Relaxed structures: P63/mmc Os(0001) on Pmn21 Cu2MgSiS4(010)

14 cells of Os(0001) on 2 of Cu2MgSiS4(010), with [5-4-10] along [100]; the film is strained by +4.0% and −1.6% in the plane and −0.3% along its normal. The learned potential PET-MAD placed the film on the substrate, for up to three pairs of terminations. DFT then relaxed up to 6 Å on each side of the interface, with the rest of the substrate held and the rest of the film rigid, and the same atoms of each slab alone.

The interface (Cu24Mg12Os84S48Si12), relaxed in r2SCAN+rVV10:
180
Lattice="0 7.5068 0 -12.3078 0 0 0 0 43.2" pbc="T T F"
S -11.566 1.722 6.603
S -5.412 1.722 6.603
S -11.565 5.784 6.605
S -5.412 5.784 6.605
Cu -9.486 1.859 7.321
Cu -3.332 1.859 7.321
Cu -9.486 5.642 7.326
Cu -3.332 5.642 7.326
S -8.265 7.505 7.511
S -2.111 7.505 7.511
Si -12.256 0 7.64
Si -6.102 0 7.64
Mg -12.175 3.753 7.836
Mg -6.021 3.753 7.836
S -8.511 3.752 7.988
S -2.358 3.752 7.988
S -11.631 0.004 9.716
S -5.477 0.004 9.716
Mg -9.168 0.002 9.815
Mg -3.014 0.002 9.815
Si -9.186 3.755 10.026
Si -3.032 3.755 10.026
S -11.319 3.755 10.129
S -5.166 3.755 10.129
Cu -12.298 1.832 10.894
Cu -6.144 1.832 10.894
Cu -12.299 5.68 10.892
Cu -6.145 5.68 10.892
S -8.417 2.024 11.021
S -2.263 2.024 11.021
S -8.418 5.487 11.019
S -2.264 5.487 11.019
S -11.506 1.72 13.065
S -5.353 1.72 13.065
S -11.506 5.787 13.065
S -5.353 5.787 13.065
Cu -9.239 1.895 13.167
Cu -3.085 1.895 13.167
Cu -9.239 5.612 13.167
Cu -3.085 5.612 13.167
S -8.243 0 13.981
S -2.09 0 13.981
Si -12.261 0 14.088
Si -6.107 0 14.088
Mg -12.248 3.753 14.232
Mg -6.094 3.753 14.232
S -8.546 3.753 14.327
S -2.392 3.753 14.327
S -11.623 0 16.128
S -5.469 0 16.128
Mg -9.171 0 16.223
Mg -3.017 0 16.223
Si -9.184 3.753 16.367
Si -3.03 3.753 16.367
S -11.32 3.753 16.474
S -5.167 3.753 16.474
Cu -6.162 1.858 17.288
Cu -0.008 1.858 17.288
Cu -6.162 5.648 17.288
Cu -0.008 5.648 17.288
S -8.43 2.034 17.391
S -2.276 2.034 17.391
S -8.43 5.473 17.391
S -2.276 5.473 17.391
S -11.524 1.697 19.424
S -5.315 1.693 19.425
S -11.509 5.829 19.42
S -5.311 5.824 19.426
Cu -9.263 1.76 19.514
Cu -3.033 1.882 19.578
Cu -9.232 5.579 19.557
Cu -3.041 5.759 19.564
Mg -6.099 3.76 20.44
S -8.242 7.448 20.431
Si -6.091 0.003 20.493
Si -0.005 0.009 20.48
Mg -12.164 3.771 20.536
S -2.141 0.062 20.644
S -8.537 3.636 20.62
S -2.292 3.838 20.619
S -11.495 7.493 22.452
S -5.552 0.026 22.571
S -5.004 3.724 22.604
Si -9.126 3.581 22.671
Si -2.87 3.899 22.66
Mg -9.07 7.179 22.73
S -11.245 3.789 22.773
Mg -3.172 0.31 23.13
S -8.076 5.119 23.706
Cu -11.76 1.683 23.902
S -8.635 1.789 23.882
Cu -5.658 2.039 23.945
S -1.942 2.37 23.853
Cu -5.607 5.477 23.871
S -2.304 5.649 23.878
Cu -11.75 5.797 23.915
Os -3.77 5.937 25.944
Os -2.022 0.536 26.044
Os -4.621 0.995 26.028
Os -7.275 1.651 25.962
Os -9.914 2.1 25.967
Os -2.861 3.118 26.028
Os -5.519 3.799 25.989
Os -8.169 4.357 26.021
Os -1.122 5.338 25.989
Os -11.656 7.474 25.986
Os -0.231 2.692 26.058
Os -10.816 4.862 26.059
Os -6.374 6.404 26.072
Os -9.038 6.95 26.053
Os -7.56 0.038 28.103
Os -10.203 0.54 28.068
Os -0.52 1.082 28.105
Os -3.175 1.596 28.088
Os -5.801 2.157 28.072
Os -8.437 2.689 28.068
Os -11.072 3.218 28.081
Os -1.424 3.77 28.1
Os -4.046 4.296 28.056
Os -6.678 4.817 28.09
Os -9.322 5.377 28.093
Os -11.96 5.899 28.091
Os -2.28 6.443 28.075
Os -4.925 6.965 28.096
Os -2 0.533 30.22
Os -4.639 1.077 30.217
Os -7.274 1.628 30.214
Os -9.908 2.143 30.212
Os -0.243 2.692 30.212
Os -2.881 3.213 30.225
Os -5.508 3.754 30.21
Os -8.154 4.287 30.215
Os -10.789 4.828 30.221
Os -1.124 5.366 30.22
Os -3.752 5.892 30.209
Os -6.4 6.434 30.217
Os -9.031 6.977 30.225
Os -11.667 7.505 30.217
Os -10.204 0.534 32.383
Os -0.534 1.07 32.383
Os -3.171 1.606 32.383
Os -5.809 2.143 32.383
Os -8.446 2.679 32.383
Os -11.084 3.215 32.383
Os -1.413 3.751 32.383
Os -4.051 4.287 32.383
Os -6.688 4.824 32.383
Os -9.325 5.36 32.383
Os -11.963 5.896 32.383
Os -2.292 6.432 32.383
Os -4.93 6.968 32.383
Os -7.567 7.505 32.383
Os -2.008 0.529 34.552
Os -4.645 1.065 34.552
Os -7.283 1.601 34.552
Os -9.92 2.137 34.552
Os -0.25 2.674 34.552
Os -2.887 3.21 34.552
Os -5.524 3.746 34.552
Os -8.162 4.282 34.552
Os -10.799 4.818 34.552
Os -1.129 5.355 34.552
Os -3.766 5.891 34.552
Os -6.404 6.427 34.552
Os -9.041 6.963 34.552
Os -11.678 7.499 34.552
Os -7.56 0.025 36.625
Os -10.197 0.561 36.625
Os -0.527 1.098 36.625
Os -3.164 1.634 36.625
Os -5.801 2.17 36.625
Os -8.439 2.706 36.625
Os -11.076 3.242 36.625
Os -1.406 3.779 36.625
Os -4.043 4.315 36.625
Os -6.68 4.851 36.625
Os -9.318 5.387 36.625
Os -11.955 5.923 36.625
Os -2.285 6.46 36.625
Os -4.922 6.996 36.625

The strained slab of P63/mmc Os(0001) alone (Os84), relaxed in r2SCAN+rVV10:
84
Lattice="0 7.5068 0 -12.3078 0 0 0 0 24" pbc="T T F"
Os -11.649 0.019 6.708
Os -1.979 0.555 6.708
Os -4.616 1.091 6.708
Os -7.254 1.627 6.708
Os -9.891 2.163 6.708
Os -0.221 2.7 6.708
Os -2.858 3.236 6.708
Os -5.495 3.772 6.708
Os -8.133 4.308 6.708
Os -10.77 4.844 6.708
Os -1.1 5.381 6.708
Os -3.737 5.917 6.708
Os -6.375 6.453 6.708
Os -9.012 6.989 6.708
Os -7.539 0.031 8.765
Os -10.176 0.567 8.765
Os -0.506 1.103 8.765
Os -3.143 1.639 8.765
Os -5.781 2.175 8.765
Os -8.418 2.712 8.765
Os -11.055 3.248 8.765
Os -1.385 3.784 8.765
Os -4.022 4.32 8.765
Os -6.66 4.856 8.765
Os -9.297 5.393 8.765
Os -11.934 5.929 8.765
Os -2.264 6.465 8.765
Os -4.901 7.001 8.765
Os -11.651 0.02 10.907
Os -1.981 0.557 10.906
Os -4.618 1.093 10.907
Os -7.256 1.629 10.907
Os -9.893 2.165 10.906
Os -0.223 2.701 10.907
Os -2.86 3.238 10.906
Os -5.497 3.774 10.906
Os -8.135 4.31 10.907
Os -10.772 4.846 10.907
Os -1.102 5.382 10.907
Os -3.739 5.919 10.907
Os -6.377 6.455 10.906
Os -9.014 6.991 10.907
Os -7.552 0.02 13.072
Os -10.189 0.556 13.072
Os -0.519 1.093 13.072
Os -3.156 1.629 13.072
Os -5.793 2.165 13.072
Os -8.431 2.701 13.072
Os -11.068 3.237 13.072
Os -1.398 3.774 13.072
Os -4.035 4.31 13.072
Os -6.673 4.846 13.072
Os -9.31 5.382 13.072
Os -11.947 5.918 13.072
Os -2.277 6.455 13.072
Os -4.914 6.991 13.072
Os -11.663 0.015 15.241
Os -1.993 0.551 15.241
Os -4.63 1.087 15.241
Os -7.267 1.624 15.241
Os -9.905 2.16 15.241
Os -0.234 2.696 15.241
Os -2.872 3.232 15.241
Os -5.509 3.768 15.241
Os -8.146 4.305 15.241
Os -10.784 4.841 15.241
Os -1.113 5.377 15.241
Os -3.751 5.913 15.241
Os -6.388 6.449 15.241
Os -9.026 6.986 15.241
Os -7.544 0.048 17.315
Os -10.182 0.584 17.315
Os -0.511 1.12 17.315
Os -3.149 1.656 17.315
Os -5.786 2.192 17.315
Os -8.423 2.729 17.315
Os -11.061 3.265 17.315
Os -1.39 3.801 17.315
Os -4.028 4.337 17.315
Os -6.665 4.873 17.315
Os -9.303 5.41 17.315
Os -11.94 5.946 17.315
Os -2.269 6.482 17.315
Os -4.907 7.018 17.315
